Relaxed structures: I41/amd Sn(101) on Immm Ti3B4(001)

1 cell of Sn(101) on 2 of Ti3B4(001), with [11-1] along [110]; the film is strained by +3.9% and −2.1% in the plane and +0.1% along its normal. The learned potential PET-MAD placed the film on the substrate, for up to three pairs of terminations. DFT then relaxed up to 6 Å on each side of the interface, with the rest of the substrate held and the rest of the film rigid, and the same atoms of each slab alone.

The interface (B16Sn10Ti12), relaxed in r2SCAN+rVV10:
38
Lattice="3.0333 3.254 0 -3.0333 3.254 0 0 0 38.4" pbc="T T F"
Ti -0.002 1.63 6.661
Ti -0.002 4.884 6.661
B -1.519 3.255 7.318
B 1.515 3.255 7.318
B -0.002 3.255 8.25
B 3.031 3.254 8.25
Ti 1.515 1.627 9.121
Ti 1.515 4.882 9.121
B -0.001 3.255 10.019
B 3.032 3.255 10.019
B -1.518 3.255 10.933
B 1.515 3.255 10.933
Ti 0 1.627 11.65
Ti 0 4.881 11.65
Ti -1.517 3.254 13.424
Ti 1.517 3.254 13.424
B 0 1.627 14.155
B 0 4.881 14.155
B -1.517 1.627 15.07
B 1.517 1.627 15.07
Ti 0 0 15.968
Ti 0 3.254 15.969
B -1.517 1.627 16.847
B 1.517 1.627 16.847
B 0 1.627 17.699
B 0 4.88 17.702
Ti -1.521 3.253 18.502
Ti 1.521 3.253 18.502
Sn 0 1.636 20.409
Sn 0 4.869 20.438
Sn -0.002 1.456 23.36
Sn -0.001 5.015 23.417
Sn -0.002 3.223 25.943
Sn -0.002 0.217 26.434
Sn -0.001 4.827 28.911
Sn 0 1.744 29.131
Sn -0.002 6.447 31.593
Sn -0.003 3.366 31.773

The strained slab of I41/amd Sn(101) alone (Sn10), relaxed in r2SCAN+rVV10:
10
Lattice="3.0333 3.254 0 -3.0333 3.254 0 0 0 25.6" pbc="T T F"
Sn 0.005 3.58 7.345
Sn 0.005 0.019 7.351
Sn 0.005 1.916 9.824
Sn 0.005 5.303 10.228
Sn 0.002 3.213 12.547
Sn 0.001 0.208 13.039
Sn 0.003 4.817 15.515
Sn 0.004 1.735 15.736
Sn 0.001 6.437 18.198
Sn 0 3.357 18.377
